Relaxed structures: Fm-3m Au(111) on P4/nmm LiOH(001)

5 cells of Au(111) on 3 of LiOH(001), with [1-21] along [110]; the film is strained by +2.3% and −1.6% in the plane and −0.5% along its normal. The learned potential PET-MAD placed the film on the substrate, for up to three pairs of terminations. DFT then relaxed up to 6 Å on each side of the interface, with the rest of the substrate held and the rest of the film rigid, and the same atoms of each slab alone.

The interface (Au25H30Li30O30), relaxed in r2SCAN+rVV10:
115
Lattice="3.5046 3.5046 0 -7.0091 3.5046 0 0 0 44.8" pbc="T T F"
H -0.001 1.744 6.654
H -3.505 5.248 6.654
H -0.001 5.248 6.654
O 0.003 1.748 7.61
O -3.501 5.253 7.61
O 0.003 5.253 7.61
Li -1.751 1.75 8.449
Li -5.255 5.254 8.449
Li -1.751 5.254 8.449
Li -3.503 3.501 8.451
Li 0.002 3.501 8.451
Li -3.503 7.006 8.451
O -5.253 3.502 9.293
O -1.749 3.502 9.293
O 1.756 3.502 9.293
H -5.268 3.493 10.253
H -1.763 3.493 10.253
H 1.742 3.493 10.253
H -0.009 1.746 10.729
H -3.513 5.251 10.729
H -0.009 5.251 10.729
O -3.505 1.752 11.689
O 0 1.752 11.689
O -3.505 5.257 11.689
Li 0 0 12.531
Li -1.752 1.752 12.531
Li 1.752 1.752 12.531
Li -3.505 3.505 12.531
Li 0 3.505 12.531
Li -1.752 5.257 12.531
O -5.257 3.505 13.374
O -1.752 3.505 13.374
O 1.752 3.505 13.374
H -5.257 3.505 14.337
H -1.752 3.505 14.337
H 1.752 3.505 14.337
H -3.505 1.752 14.812
H 0 1.752 14.812
H -3.505 5.257 14.812
O -3.505 1.752 15.776
O 0 1.752 15.776
O -3.505 5.257 15.776
Li 0 0 16.618
Li -1.752 1.752 16.618
Li 1.752 1.752 16.618
Li -3.505 3.505 16.618
Li 0 3.505 16.618
Li -1.752 5.257 16.618
O -5.257 3.505 17.46
O -1.752 3.505 17.46
O 1.752 3.505 17.46
H -5.257 3.505 18.424
H -1.752 3.505 18.424
H 1.752 3.505 18.424
H -3.505 1.752 18.898
H 0 1.752 18.898
H -3.505 5.257 18.898
O -3.505 1.752 19.862
O 0 1.752 19.862
O -3.505 5.257 19.862
Li 0 0 20.704
Li -1.752 1.752 20.704
Li 1.752 1.752 20.704
Li -3.505 3.505 20.704
Li 0 3.505 20.704
Li -1.752 5.257 20.704
O -5.257 3.505 21.547
O -1.752 3.505 21.547
O 1.752 3.505 21.547
H -5.266 3.489 22.507
H -1.767 3.498 22.507
H 1.769 3.52 22.507
H 0.113 1.823 23.002
H -3.563 5.229 22.968
H 0.018 5.168 22.966
O -3.503 5.239 23.927
O 0.026 5.22 23.925
O 0.056 1.765 23.96
Li -1.717 1.749 24.74
Li -6.974 3.497 24.74
Li -3.497 3.474 24.744
Li -1.741 5.224 24.737
Li 0.036 3.501 24.853
Li -5.22 5.25 24.857
O -5.234 3.464 25.59
O -1.749 3.489 25.588
O 1.807 3.519 25.623
H -5.26 3.347 26.545
H -1.856 3.471 26.544
H 1.93 3.646 26.569
Au -1.908 1.919 28.648
Au 0.881 2.607 28.638
Au -3.986 4.043 28.642
Au -1.187 4.747 28.643
Au -3.31 6.827 28.649
Au -3.508 2.433 31.024
Au -0.705 3.131 31.02
Au 2.096 3.83 31.021
Au -5.609 4.535 31.02
Au -2.804 5.235 31.024
Au -0.211 1.53 33.357
Au -5.117 2.932 33.357
Au -2.314 3.633 33.357
Au 0.49 4.334 33.357
Au -4.416 5.735 33.357
Au -1.838 2.003 35.715
Au 0.966 2.704 35.715
Au -6.744 3.405 35.715
Au -3.94 4.106 35.715
Au -1.137 4.807 35.715
Au -3.465 2.481 38.129
Au -0.661 3.182 38.129
Au 2.142 3.883 38.129
Au -5.568 4.584 38.129
Au -2.764 5.285 38.129

The strained slab of Fm-3m Au(111) alone (Au25), relaxed in r2SCAN+rVV10:
25
Lattice="3.5046 3.5046 0 -7.0091 3.5046 0 0 0 23.04" pbc="T T F"
Au -1.918 1.917 6.8
Au 0.885 2.617 6.801
Au -4.02 4.019 6.801
Au -1.216 4.721 6.8
Au -3.321 6.823 6.802
Au -3.531 2.413 9.188
Au -0.729 3.114 9.187
Au 2.075 3.815 9.188
Au -5.634 4.516 9.187
Au -2.829 5.217 9.187
Au -0.233 1.51 11.525
Au -5.14 2.912 11.525
Au -2.336 3.613 11.525
Au 0.468 4.314 11.525
Au -4.439 5.715 11.525
Au -1.86 1.983 13.883
Au 0.944 2.684 13.883
Au -6.767 3.385 13.883
Au -3.963 4.086 13.883
Au -1.159 4.787 13.883
Au -3.488 2.461 16.297
Au -0.684 3.162 16.297
Au 2.12 3.863 16.297
Au -5.59 4.564 16.297
Au -2.787 5.265 16.297
